Relaxed structures: Pnma Ni2Si(100) on I-42d CuAlTe2(110)

4 cells of Ni2Si(100) on 2 of CuAlTe2(110), with [010] along [1-11]; the film is strained by +3.3% and −4.8% in the plane and +1.2% along its normal. The learned potential PET-MAD placed the film on the substrate, for up to three pairs of terminations. DFT then relaxed up to 6 Å on each side of the interface, with the rest of the substrate held and the rest of the film rigid, and the same atoms of each slab alone.

The strained slab of Pnma Ni2Si(100) alone (80 Ni and 40 Si atoms), relaxed in r2SCAN+rVV10:
120
Lattice="7.3394 0 0 2.5272 13.8676 0 0 0 25.6" pbc="T T F"
Ni 3.4 3.009 7.178
Ni 7.07 3.008 7.178
Si 3.162 5.303 7.166
Si 6.832 5.303 7.166
Ni 2.829 9.942 7.178
Ni 6.498 9.942 7.178
Si 2.591 12.237 7.166
Si 6.26 12.237 7.166
Si 1.623 1.801 7.6
Si 5.292 1.801 7.6
Si 4.721 8.735 7.6
Si 8.391 8.735 7.6
Ni 1.275 6.473 7.73
Ni 4.945 6.473 7.73
Ni 4.374 13.407 7.73
Ni 8.044 13.407 7.73
Ni 1.507 4.103 8.303
Ni 5.176 4.102 8.303
Ni 4.605 11.036 8.303
Ni 8.275 11.036 8.303
Ni 3.522 1.023 8.741
Ni 7.192 1.024 8.741
Ni 2.951 7.957 8.741
Ni 6.621 7.957 8.741
Si 3.373 3.275 9.536
Si 7.042 3.275 9.537
Ni 3.174 5.54 9.47
Ni 6.843 5.541 9.47
Si 2.801 10.209 9.536
Si 6.471 10.209 9.537
Ni 2.603 12.474 9.47
Ni 6.272 12.474 9.47
Si 1.272 6.762 9.993
Si 4.942 6.762 9.993
Si 4.371 13.695 9.993
Si 8.04 13.695 9.993
Ni 1.6 2.091 10.17
Ni 5.27 2.091 10.17
Ni 4.699 9.025 10.17
Ni 8.369 9.025 10.17
Ni 1.386 4.518 10.82
Ni 5.056 4.518 10.82
Ni 4.485 11.452 10.82
Ni 8.155 11.452 10.82
Ni 3.648 0.434 11.261
Ni 7.318 0.434 11.261
Ni 3.077 7.368 11.261
Ni 6.746 7.368 11.261
Ni 3.405 2.903 11.832
Ni 7.075 2.903 11.832
Ni 2.834 9.836 11.832
Ni 6.503 9.836 11.832
Si 3.194 5.153 12.064
Si 6.864 5.153 12.065
Si 2.623 12.087 12.064
Si 6.293 12.087 12.064
Si 1.645 1.695 12.471
Si 5.314 1.695 12.471
Si 4.743 8.629 12.471
Si 8.413 8.629 12.471
Ni 1.292 6.369 12.67
Ni 4.961 6.369 12.67
Ni 4.39 13.303 12.67
Ni 8.06 13.303 12.67
Ni 1.505 3.935 13.3
Ni 5.175 3.935 13.3
Ni 4.603 10.869 13.3
Ni 8.273 10.869 13.3
Ni 3.506 1.1 13.712
Ni 7.175 1.1 13.712
Ni 2.934 8.034 13.712
Ni 6.604 8.034 13.712
Ni 3.151 5.56 14.303
Ni 6.821 5.56 14.303
Ni 2.58 12.494 14.303
Ni 6.249 12.494 14.303
Si 3.371 3.314 14.596
Si 7.04 3.314 14.596
Si 2.799 10.248 14.596
Si 6.469 10.248 14.596
Si 1.241 6.749 14.953
Si 4.911 6.749 14.953
Si 4.34 13.683 14.953
Si 8.009 13.683 14.953
Ni 1.602 2.092 15.202
Ni 5.272 2.092 15.202
Ni 4.701 9.026 15.202
Ni 8.37 9.026 15.202
Ni 1.403 4.552 15.757
Ni 5.073 4.552 15.757
Ni 4.502 11.486 15.757
Ni 8.172 11.486 15.757
Ni 3.607 0.524 16.098
Ni 7.277 0.524 16.098
Ni 3.036 7.458 16.098
Ni 6.706 7.458 16.098
Ni 3.345 2.956 16.856
Ni 7.014 2.956 16.856
Ni 2.773 9.89 16.856
Ni 6.443 9.89 16.856
Ni 1.225 6.433 17.377
Ni 4.895 6.433 17.377
Ni 4.323 13.367 17.377
Ni 7.993 13.367 17.377
Si 3.12 5.2 17.505
Si 6.79 5.2 17.505
Si 2.549 12.134 17.505
Si 6.218 12.134 17.505
Si 1.601 1.781 17.57
Si 5.271 1.781 17.57
Si 4.7 8.714 17.57
Si 8.37 8.714 17.57
Ni 1.381 3.995 18.154
Ni 5.051 3.995 18.154
Ni 4.479 10.929 18.154
Ni 8.149 10.929 18.154
Ni 3.509 0.792 18.433
Ni 7.179 0.792 18.433
Ni 2.938 7.726 18.433
Ni 6.607 7.726 18.433
